Relaxed structures from a DFT study of interstitial Ta in Al3Ta (I4/mmm)

They can include metastable forms and reference structures, such as a clean host or a free molecule. Learned potentials proposed many of the starting structures, and made any amorphous part.

A periodic cell (Al81Ta28), relaxed in r2SCAN:
109
Lattice="-11.5058 0 0 0 11.5058 0 5.7529 -5.7529 -12.7565" pbc="T T T"
Al -3.835 -0.003 -12.751
Al -3.835 3.821 -12.752
Al -3.835 -3.829 -12.737
Al -0.015 -3.823 -12.716
Al 3.852 -3.823 -12.716
Ta -5.738 -1.918 -12.738
Ta -1.931 -1.918 -12.738
Ta 1.918 -1.9 -12.736
Ta 1.918 1.888 -12.748
Al -0.012 3.819 -12.734
Al 3.848 3.819 -12.734
Ta -5.729 5.753 -12.728
Ta -1.941 5.753 -12.729
Al -5.752 -3.838 -10.62
Al -1.917 -3.839 -10.62
Al 1.918 -3.842 -10.63
Al -3.834 -1.918 -10.617
Al -0.003 -1.922 -10.627
Al 3.839 -1.922 -10.627
Al -5.749 -0.003 -10.628
Al -1.921 -0.003 -10.628
Al 1.918 -0.004 -10.638
Al -3.835 1.911 -10.632
Al 0.001 1.915 -10.641
Al 3.836 1.915 -10.641
Al -5.755 3.831 -10.634
Al -1.914 3.831 -10.634
Al 1.918 3.835 -10.644
Al -3.834 5.749 -10.624
Al 0.004 5.749 -10.633
Al 3.832 5.75 -10.633
Al -5.764 -1.934 -8.528
Al -1.905 -1.934 -8.527
Al 1.918 -1.931 -8.51
Ta -3.835 0.001 -8.462
Ta 0.024 0 -8.533
Ta 3.812 0 -8.533
Al -5.768 1.93 -8.546
Al -1.901 1.93 -8.546
Al 1.918 1.924 -8.525
Ta 0.015 3.835 -8.524
Ta 3.822 3.835 -8.524
Ta -3.835 3.853 -8.525
Al -5.766 5.746 -8.5
Al -1.903 5.746 -8.499
Al 1.918 5.75 -8.511
Ta -3.835 7.641 -8.513
Ta 0.006 7.66 -8.502
Ta 3.831 7.66 -8.502
Al -3.835 -2.13 -6.482
Al -5.975 0.007 -6.494
Al -1.695 0.008 -6.494
Al -3.835 2.144 -6.49
Al -7.699 -1.952 -6.377
Al 0.03 -1.952 -6.377
Al 1.918 -0.003 -6.384
Al -7.709 1.952 -6.392
Al 0.04 1.951 -6.392
Al -5.806 3.85 -6.388
Al -1.864 3.85 -6.388
Al 1.918 3.844 -6.385
Al -7.693 5.743 -6.377
Al -3.835 5.726 -6.364
Al 0.024 5.743 -6.377
Al -5.791 7.633 -6.358
Al -1.878 7.633 -6.359
Al 1.918 7.653 -6.369
Al -3.835 0.015 -5.402
Ta -5.712 -1.797 -4.252
Ta -1.957 -1.797 -4.252
Al -7.694 0.014 -4.252
Al 0.024 0.014 -4.253
Ta -5.695 1.865 -4.252
Ta -1.975 1.865 -4.252
Ta 1.918 1.92 -4.252
Al -7.681 3.806 -4.253
Al -3.835 3.847 -4.253
Al 0.012 3.806 -4.253
Ta -5.804 5.692 -4.253
Ta -1.865 5.692 -4.253
Ta 1.918 5.751 -4.253
Ta -3.834 7.65 -4.252
Al -7.642 7.678 -4.252
Al -0.028 7.678 -4.253
Ta 1.918 9.575 -4.253
Al -3.835 0.015 -3.103
Al -9.588 -0.003 -2.121
Al -7.709 1.951 -2.113
Al 0.04 1.952 -2.113
Al -9.588 3.844 -2.12
Al -5.806 3.85 -2.117
Al -1.864 3.85 -2.117
Al -7.693 5.743 -2.128
Al -3.835 5.726 -2.142
Al 0.024 5.743 -2.128
Al -5.791 7.633 -2.147
Al -1.878 7.633 -2.146
Al -9.588 7.653 -2.136
Al -7.699 9.554 -2.128
Al 0.03 9.554 -2.128
Al -5.975 0.007 -2.011
Al -1.694 0.007 -2.011
Al -3.835 2.144 -2.015
Al -3.835 9.375 -2.023
Ta -3.834 0.001 -0.043
Al -5.766 5.746 -0.005
Al -1.903 5.746 -0.005
Ta -11.5 7.66 -0.003
Ta -7.675 7.66 -0.003

A periodic cell (Al81Ta28), relaxed in r2SCAN:
109
Lattice="-11.5058 0 0 0 11.5058 0 5.7529 -5.7529 -12.7565" pbc="T T T"
Al -3.822 -0.014 -12.751
Al -3.822 3.85 -12.751
Al -3.829 -3.835 -12.655
Al 0.007 0.012 -12.738
Al 0.007 3.825 -12.738
Al 0.071 -3.835 -11.707
Al -5.754 -3.835 -10.654
Al -3.881 -1.855 -10.629
Al 3.871 -1.867 -10.642
Al -5.755 0.026 -10.637
Al -1.951 0.035 -10.608
Al 1.944 0.021 -10.635
Al -3.85 1.918 -10.632
Al 0.002 1.918 -10.629
Al 3.84 1.918 -10.641
Al -5.755 3.81 -10.637
Al -1.951 3.801 -10.608
Al 1.944 3.816 -10.635
Al -3.881 5.691 -10.629
Al 3.871 5.704 -10.642
Ta -2.058 -3.835 -10.452
Al 2.172 -3.835 -10.544
Al -0.022 -1.736 -10.518
Al -0.022 5.572 -10.518
Ta 0.034 -3.835 -8.563
Al -5.773 -1.882 -8.503
Al -1.939 -1.909 -8.478
Al 1.942 -1.894 -8.491
Ta -3.855 0.022 -8.491
Ta 0.008 0.028 -8.486
Ta 3.836 0.018 -8.505
Al -5.756 1.918 -8.497
Al -1.928 1.918 -8.486
Al 1.921 1.918 -8.502
Ta -3.855 3.815 -8.491
Ta 0.008 3.808 -8.486
Ta 3.836 3.818 -8.505
Al -5.773 5.719 -8.503
Al -1.939 5.745 -8.479
Al 1.942 5.731 -8.491
Ta -7.643 7.671 -8.499
Ta -3.915 7.671 -8.484
Al -7.675 -1.911 -6.383
Al -3.831 -1.906 -6.381
Al -0.004 -1.916 -6.391
Al -5.761 0.007 -6.373
Al -1.917 0 -6.383
Al 1.921 -0.001 -6.382
Al -7.672 1.918 -6.372
Al -3.839 1.918 -6.374
Al -0.002 1.918 -6.382
Al -5.761 3.829 -6.373
Al -1.917 3.836 -6.383
Al 1.921 3.838 -6.382
Al -7.675 5.747 -6.383
Al -3.831 5.743 -6.381
Al -0.004 5.752 -6.391
Al -5.763 7.671 -6.383
Al -1.918 7.671 -6.383
Al 1.925 7.671 -6.391
Al -7.686 -0.013 -4.28
Al -3.819 -0.015 -4.296
Al 0.001 -0.011 -4.266
Ta -1.895 1.918 -4.279
Ta 1.893 1.918 -4.273
Al -7.686 3.849 -4.28
Al 0.002 3.848 -4.266
Al -3.819 3.851 -4.296
Ta -5.754 5.779 -4.278
Ta -1.906 5.762 -4.263
Ta 1.909 5.764 -4.264
Al -7.683 7.671 -4.266
Al -3.82 7.671 -4.279
Al 0 7.671 -4.277
Ta -5.754 9.563 -4.278
Ta -1.906 9.58 -4.263
Ta 1.909 9.578 -4.264
Ta -5.75 1.918 -4.203
Al -5.737 -0.246 -2.248
Al -7.92 1.918 -2.238
Al -3.589 1.918 -2.248
Al -5.737 4.082 -2.248
Al -9.628 -0.037 -2.128
Al -1.881 -0.042 -2.141
Al 0.009 1.918 -2.126
Al -9.628 3.873 -2.128
Al -1.881 3.878 -2.141
Al -7.712 5.782 -2.131
Al -3.788 5.794 -2.137
Al 0.005 5.776 -2.129
Al -9.603 7.671 -2.129
Al -5.753 7.671 -2.127
Al -1.895 7.671 -2.13
Al -3.788 9.548 -2.137
Al -7.712 9.561 -2.131
Al 0.005 9.567 -2.129
Al -5.75 1.918 -1.234
Ta -7.597 0.057 -0.003
Ta -3.878 0.056 -0.022
Al -1.896 1.918 -0.025
Ta -7.597 3.78 -0.003
Ta -3.878 3.78 -0.022
Ta -0.009 3.85 -0.015
Al -1.925 5.748 -0.005
Ta -11.501 7.671 -0.005
Ta -7.675 7.671 -0.003
Ta -3.828 7.671 -0.005
Al -1.925 9.594 -0.005
Ta -0.009 11.493 -0.015

A periodic cell (Al81Ta28), relaxed in r2SCAN:
109
Lattice="-11.5058 0 0 0 11.5058 0 5.7529 -5.7529 -12.7565" pbc="T T T"
Al 0.028 -3.836 -12.744
Al 3.808 -3.836 -12.744
Ta 1.918 -1.899 -12.744
Al -3.834 0.027 -12.744
Al -0.009 -0.01 -12.737
Al 3.845 -0.01 -12.737
Ta -1.897 1.917 -12.744
Ta 1.918 1.917 -12.749
Ta 5.734 1.917 -12.744
Al -3.834 3.807 -12.744
Al -0.009 3.844 -12.737
Al 3.845 3.844 -12.737
Ta 1.918 5.732 -12.744
Al -3.834 -3.836 -11.691
Al 1.918 -3.836 -10.628
Al 0.035 -1.886 -10.626
Al 3.802 -1.886 -10.626
Al -5.785 0.033 -10.626
Al -1.884 0.033 -10.626
Al 1.918 0.019 -10.622
Al -3.834 1.917 -10.628
Al 0.021 1.917 -10.622
Al 3.816 1.917 -10.622
Al -5.785 3.8 -10.626
Al -1.884 3.8 -10.626
Al 1.918 3.814 -10.622
Al 0.035 5.719 -10.626
Al 3.802 5.719 -10.626
Al -5.958 -3.836 -10.525
Al -1.711 -3.836 -10.525
Al -3.834 -1.712 -10.525
Al -3.834 5.546 -10.525
Ta -3.834 -3.836 -8.557
Al -5.769 -1.902 -8.473
Al -1.9 -1.902 -8.473
Al 1.918 -1.909 -8.49
Ta -3.834 0.016 -8.492
Ta 0.009 0.008 -8.494
Ta 3.827 0.008 -8.494
Al -5.761 1.917 -8.49
Al -1.908 1.917 -8.49
Al 1.918 1.917 -8.473
Ta -3.834 3.818 -8.492
Ta 0.009 3.826 -8.494
Ta 3.827 3.826 -8.494
Al -5.769 5.736 -8.473
Al -1.9 5.736 -8.473
Al 1.918 5.743 -8.49
Ta 0.017 7.67 -8.492
Ta 3.819 7.67 -8.492
Al -7.663 -1.917 -6.378
Al -3.834 -1.926 -6.389
Al -0.006 -1.917 -6.378
Al -5.753 -0.007 -6.378
Al -1.915 -0.007 -6.378
Al 1.918 -0.011 -6.369
Al -7.66 1.917 -6.369
Al -3.834 1.917 -6.388
Al -0.009 1.917 -6.369
Al -5.753 3.841 -6.378
Al -1.915 3.841 -6.378
Al 1.918 3.844 -6.369
Al -7.663 5.751 -6.378
Al -3.834 5.759 -6.389
Al -0.006 5.751 -6.378
Al -5.745 7.67 -6.389
Al -1.924 7.67 -6.389
Al 1.919 7.67 -6.388
Al -3.834 -0.02 -4.268
Ta -5.702 1.917 -4.296
Ta -1.967 1.917 -4.296
Al -3.835 3.854 -4.268
Ta -5.737 5.767 -4.265
Ta -1.932 5.767 -4.265
Ta 1.919 5.802 -4.296
Al -7.65 7.67 -4.268
Al -3.834 7.67 -4.278
Al -0.019 7.67 -4.268
Ta 1.919 9.537 -4.296
Ta -5.737 9.572 -4.265
Ta -1.932 9.572 -4.265
Al -7.652 -0.018 -4.249
Al -0.016 -0.018 -4.249
Al -7.652 3.852 -4.249
Al -0.016 3.852 -4.249
Ta -9.587 1.917 -4.098
Al -9.587 -0.365 -2.217
Al -7.306 1.917 -2.217
Al -0.363 1.917 -2.217
Al -9.587 4.198 -2.217
Al -5.692 -0.066 -2.126
Al -1.977 -0.066 -2.126
Al -3.834 1.917 -2.121
Al -5.692 3.9 -2.126
Al -1.977 3.9 -2.126
Al -7.604 5.812 -2.126
Al -3.834 5.783 -2.123
Al -0.065 5.812 -2.126
Al -9.587 7.67 -2.121
Al -5.721 7.67 -2.123
Al -1.948 7.67 -2.123
Al -7.604 9.527 -2.126
Al -0.065 9.527 -2.126
Al -3.834 9.556 -2.123
Ta -9.587 1.917 -1.357
Ta -11.45 0.054 -0.032
Ta -7.725 0.054 -0.032
Ta -11.45 3.779 -0.032
Ta -7.725 3.779 -0.032
